Relaxed structures: Fm-3m Ag(100) on Fm-3m SnTe(100)

5 cells of Ag(100) on 2 of SnTe(100), with [031] along [001]; the film is strained by −1.8% and −1.8% in the plane and +2.5% along its normal. The learned potential PET-MAD placed the film on the substrate, for up to three pairs of terminations. DFT then relaxed up to 6 Å on each side of the interface, with the rest of the substrate held and the rest of the film rigid, and the same atoms of each slab alone.

The interface (Ag30Sn14Te14), relaxed in r2SCAN+rVV10:
58
Lattice="4.4811 4.4811 0 -4.4811 4.4811 0 0 0 46.08" pbc="T T F"
Te 2.231 2.232 7.038
Te 2.231 6.713 7.038
Sn 0 0.02 7.142
Sn 0 4.501 7.142
Sn 2.232 2.244 10.059
Te -0.016 4.472 10.125
Te 4.465 4.472 10.125
Sn 2.232 6.725 10.059
Sn 0 0 13.359
Te -2.241 2.241 13.359
Te 2.24 2.24 13.359
Sn 0 4.481 13.359
Te 0 0 16.527
Sn -2.24 2.24 16.527
Sn 2.24 2.24 16.527
Te 0 4.481 16.527
Sn 0 0 19.696
Te -2.241 2.241 19.696
Te 2.24 2.24 19.696
Sn 0 4.481 19.696
Sn -2.22 2.243 22.824
Te -0.02 4.475 22.802
Te 4.458 4.467 22.847
Sn -2.218 6.723 22.823
Te 2.206 2.225 25.953
Sn -4.387 4.468 25.999
Te 2.222 6.698 25.955
Sn 0.022 4.472 26.209
Ag 0.804 2.69 28.632
Ag -1.886 3.583 28.623
Ag 1.695 5.377 28.636
Ag -0.991 6.27 28.626
Ag 4.385 4.482 28.771
Ag -0.996 1.804 30.749
Ag -0.097 4.48 30.692
Ag -2.771 5.38 30.747
Ag 0.805 7.157 30.747
Ag 2.583 3.579 30.75
Ag 0.796 2.689 32.83
Ag -1.886 3.589 32.829
Ag 4.385 4.48 32.84
Ag 1.695 5.371 32.83
Ag -0.986 6.27 32.829
Ag -0.991 1.791 34.921
Ag 2.593 3.583 34.921
Ag -0.095 4.479 34.921
Ag -2.784 5.376 34.921
Ag 0.801 7.168 34.921
Ag 0.798 2.684 37.02
Ag -1.891 3.581 37.02
Ag 4.382 4.477 37.02
Ag 1.694 5.373 37.02
Ag -0.995 6.269 37.02
Ag -0.995 1.789 39.083
Ag 2.59 3.582 39.083
Ag -0.099 4.478 39.083
Ag -2.788 5.374 39.083
Ag 0.797 7.167 39.083

The strained slab of Fm-3m Ag(100) alone (Ag30), relaxed in r2SCAN+rVV10:
30
Lattice="4.4811 4.4811 0 -4.4811 4.4811 0 0 0 24" pbc="T T F"
Ag 0.798 2.686 6.792
Ag -1.891 3.582 6.792
Ag 4.383 4.479 6.792
Ag 1.694 5.375 6.792
Ag -0.994 6.271 6.792
Ag -0.994 1.789 8.855
Ag 2.591 3.582 8.855
Ag -0.098 4.478 8.855
Ag -2.786 5.374 8.855
Ag 0.798 7.166 8.855
Ag 0.799 2.685 10.954
Ag -1.889 3.582 10.954
Ag 4.384 4.478 10.954
Ag 1.696 5.374 10.954
Ag -0.993 6.27 10.954
Ag -0.992 1.79 13.046
Ag 2.593 3.582 13.046
Ag -0.096 4.478 13.046
Ag -2.785 5.374 13.046
Ag 0.8 7.167 13.046
Ag 0.797 2.683 15.145
Ag -1.892 3.579 15.145
Ag 4.382 4.476 15.145
Ag 1.693 5.372 15.145
Ag -0.996 6.268 15.145
Ag -0.996 1.788 17.208
Ag 2.589 3.58 17.208
Ag -0.1 4.477 17.208
Ag -2.788 5.373 17.208
Ag 0.796 7.165 17.208
